Relaxed structures: Fd-3m Si(100) on I4/mmm Ba2ZnN2(001)

5 cells of Si(100) on 4 of Ba2ZnN2(001), with [031] along [010]; the film is strained by −3.4% and −3.4% in the plane and +3.0% along its normal. The learned potential PET-MAD placed the film on the substrate, for up to three pairs of terminations. DFT then relaxed up to 6 Å on each side of the interface, with the rest of the substrate held and the rest of the film rigid, and the same atoms of each slab alone.

The interface (Ba32H10N32Si85Zn16), relaxed in r2SCAN+rVV10:
175
Lattice="8.2916 0 0 0 8.2916 0 0 0 64" pbc="T T F"
Ba 0.011 4.144 6.862
Ba 4.156 4.144 6.862
Ba 0.011 8.29 6.862
Ba 4.156 8.29 6.862
N 2.083 2.071 7.249
N 6.229 2.071 7.249
N 2.083 6.216 7.249
N 6.229 6.216 7.249
Zn 2.076 2.073 9.055
Zn 6.222 2.073 9.055
Zn 2.076 6.219 9.055
Zn 6.222 6.219 9.055
N 2.069 2.079 10.872
N 6.215 2.079 10.872
N 2.069 6.224 10.872
N 6.215 6.224 10.872
Ba 4.143 4.145 11.013
Ba 8.289 4.145 11.013
Ba 4.143 8.291 11.013
Ba 8.289 8.291 11.013
Ba 2.073 2.073 13.447
Ba 6.219 2.073 13.447
Ba 2.073 6.219 13.447
Ba 6.219 6.219 13.447
N 0 0 13.628
N 4.146 0 13.628
N 0 4.146 13.628
N 4.146 4.146 13.628
Zn 0 0 15.452
Zn 4.146 0 15.452
Zn 0 4.146 15.452
Zn 4.146 4.146 15.452
N 0 0 17.277
N 4.146 0 17.277
N 0 4.146 17.277
N 4.146 4.146 17.277
Ba 2.073 2.073 17.458
Ba 6.219 2.073 17.458
Ba 2.073 6.219 17.458
Ba 6.219 6.219 17.458
Ba 0 0 19.904
Ba 4.146 0 19.904
Ba 0 4.146 19.904
Ba 4.146 4.146 19.904
N 2.073 2.073 20.085
N 6.219 2.073 20.085
N 2.073 6.219 20.085
N 6.219 6.219 20.085
Zn 2.073 2.073 21.909
Zn 6.219 2.073 21.909
Zn 2.073 6.219 21.909
Zn 6.219 6.219 21.909
N 2.073 2.073 23.734
N 6.219 2.073 23.734
N 2.073 6.219 23.734
N 6.219 6.219 23.734
Ba 0 0 23.915
Ba 4.146 0 23.915
Ba 0 4.146 23.915
Ba 4.146 4.146 23.915
N 4.255 0.081 26.439
Ba 2.062 2.081 26.444
Ba 2.059 6.218 26.443
Ba 6.202 6.224 26.444
Ba 6.206 2.078 26.455
N 0.093 4.104 26.47
N 4.242 4.186 26.505
N 0.118 8.225 26.457
Zn 8.213 0.218 28.247
Zn 4.068 8.061 28.221
Zn 4.085 3.935 28.312
Zn 8.198 4.403 28.258
N 3.694 7.422 29.841
N 7.806 0.824 29.876
N 7.835 5.017 29.898
N 3.739 3.352 29.974
Ba 2.299 1.254 30.738
Ba 2.183 5.441 30.729
Ba 6.478 2.913 30.799
Ba 6.345 7.117 30.752
Si 4.959 0.889 33.205
Si 0.635 2.859 33.382
Si 1.351 7.411 33.427
Si 2.693 3.831 34.026
Si 7.617 6.396 34.068
Si 1.001 0.999 34.799
Si 4.377 2.462 34.788
Si 2.576 5.989 34.833
Si 5.885 7.747 34.755
Si 7.741 4.238 34.864
Si 7.618 0.193 36.207
Si 2.685 1.694 36.246
Si 5.978 3.446 36.176
Si 4.342 6.724 36.175
Si 1.03 5.088 36.361
Si 3.528 0.06 37.639
Si 6.786 1.814 37.637
Si 5.158 5.084 37.609
Si 0.159 6.811 37.636
Si 1.87 3.372 37.653
Si 5.157 0.944 39.029
Si 0.182 2.603 39.029
Si 3.498 4.261 39.029
Si 6.815 5.919 39.029
Si 1.84 7.577 39.029
Si 1.011 0.944 40.428
Si 4.327 2.603 40.428
Si 7.644 4.261 40.428
Si 2.669 5.919 40.428
Si 5.986 7.577 40.428
Si 7.644 0.115 41.827
Si 2.669 1.773 41.827
Si 5.986 3.432 41.827
Si 1.011 5.09 41.827
Si 4.327 6.748 41.827
Si 3.498 0.115 43.226
Si 6.815 1.773 43.226
Si 1.84 3.432 43.226
Si 5.157 5.09 43.226
Si 0.182 6.748 43.226
Si 5.157 0.944 44.625
Si 0.182 2.603 44.625
Si 3.498 4.261 44.625
Si 6.815 5.919 44.625
Si 1.84 7.577 44.625
Si 1.011 0.944 46.024
Si 4.327 2.603 46.024
Si 7.644 4.261 46.024
Si 2.669 5.919 46.024
Si 5.986 7.577 46.024
Si 7.644 0.115 47.423
Si 2.669 1.773 47.423
Si 5.986 3.432 47.423
Si 1.011 5.09 47.423
Si 4.327 6.748 47.423
Si 3.498 0.115 48.822
Si 6.815 1.773 48.822
Si 1.84 3.432 48.822
Si 5.157 5.09 48.822
Si 0.182 6.748 48.822
Si 5.157 0.944 50.221
Si 0.182 2.603 50.221
Si 3.498 4.261 50.221
Si 6.815 5.919 50.221
Si 1.84 7.577 50.221
Si 1.015 0.945 51.615
Si 4.331 2.603 51.615
Si 7.648 4.262 51.615
Si 2.673 5.92 51.615
Si 5.989 7.579 51.615
Si 7.661 0.091 53.009
Si 2.686 1.75 53.009
Si 6.003 3.408 53.009
Si 1.028 5.066 53.009
Si 4.345 6.725 53.009
Si 3.517 0.089 54.402
Si 6.833 1.747 54.402
Si 1.859 3.405 54.402
Si 5.175 5.064 54.402
Si 0.2 6.722 54.402
Si 5.026 1.218 55.734
Si 0.051 2.876 55.734
Si 3.368 4.535 55.734
Si 6.685 6.193 55.734
Si 1.71 7.851 55.734
H 1.047 0.876 55.913
H 4.364 2.535 55.913
H 7.68 4.193 55.913
H 2.705 5.851 55.913
H 6.022 7.51 55.913
H 5.257 0.771 57.13
H 0.282 2.429 57.13
H 3.599 4.088 57.13
H 6.915 5.746 57.13
H 1.94 7.404 57.13

The strained slab of Fd-3m Si(100) alone (H10Si85), relaxed in r2SCAN+rVV10:
95
Lattice="8.2916 0 0 0 8.2916 0 0 0 38.4" pbc="T T F"
Si 2.482 7.952 7.322
Si 6.395 5.758 7.355
Si 5.503 1.107 7.456
Si 7.546 2.117 8.048
Si 4.426 4.777 8.114
Si 1.029 0.792 8.803
Si 7.522 4.311 8.832
Si 2.671 6.127 8.806
Si 4.44 2.599 8.91
Si 6.013 7.565 8.857
Si 1.028 5.09 10.148
Si 2.648 1.821 10.19
Si 7.693 -0.001 10.295
Si 4.349 6.856 10.311
Si 6.021 3.437 10.415
Si 1.84 3.465 11.625
Si 3.465 0.196 11.674
Si 6.864 1.704 11.685
Si 5.152 5.149 11.698
Si 0.236 6.672 11.686
Si 5.169 0.951 13.068
Si 0.194 2.61 13.068
Si 3.511 4.268 13.068
Si 6.828 5.926 13.068
Si 1.853 7.585 13.068
Si 1.024 0.951 14.467
Si 4.34 2.61 14.467
Si 7.657 4.268 14.467
Si 2.682 5.926 14.467
Si 5.998 7.585 14.467
Si 7.657 0.122 15.866
Si 2.682 1.78 15.866
Si 5.998 3.439 15.866
Si 1.024 5.097 15.866
Si 4.34 6.755 15.866
Si 3.511 0.122 17.265
Si 6.828 1.78 17.265
Si 1.853 3.439 17.265
Si 5.169 5.097 17.265
Si 0.194 6.755 17.265
Si 5.169 0.951 18.664
Si 0.194 2.61 18.664
Si 3.511 4.268 18.664
Si 6.828 5.926 18.664
Si 1.853 7.585 18.664
Si 1.024 0.951 20.063
Si 4.34 2.61 20.063
Si 7.657 4.268 20.063
Si 2.682 5.926 20.063
Si 5.998 7.585 20.063
Si 7.657 0.122 21.462
Si 2.682 1.78 21.462
Si 5.998 3.439 21.462
Si 1.024 5.097 21.462
Si 4.34 6.755 21.462
Si 3.511 0.122 22.861
Si 6.828 1.78 22.861
Si 1.853 3.439 22.861
Si 5.169 5.097 22.861
Si 0.194 6.755 22.861
Si 5.169 0.951 24.26
Si 0.194 2.61 24.26
Si 3.511 4.268 24.26
Si 6.828 5.926 24.26
Si 1.853 7.585 24.26
Si 1.027 0.952 25.654
Si 4.344 2.611 25.654
Si 7.661 4.269 25.654
Si 2.686 5.927 25.654
Si 6.002 7.586 25.654
Si 7.674 0.099 27.048
Si 2.699 1.757 27.048
Si 6.016 3.415 27.048
Si 1.041 5.074 27.048
Si 4.357 6.732 27.048
Si 3.53 0.096 28.441
Si 6.846 1.754 28.441
Si 1.871 3.413 28.441
Si 5.188 5.071 28.441
Si 0.213 6.729 28.441
Si 5.039 1.225 29.773
Si 0.064 2.883 29.773
Si 3.381 4.542 29.773
Si 6.697 6.2 29.773
Si 1.723 7.858 29.773
H 1.06 0.884 29.952
H 4.377 2.542 29.952
H 7.693 4.2 29.952
H 2.718 5.859 29.952
H 6.035 7.517 29.952
H 5.27 0.778 31.169
H 0.295 2.437 31.169
H 3.612 4.095 31.169
H 6.928 5.753 31.169
H 1.953 7.412 31.169
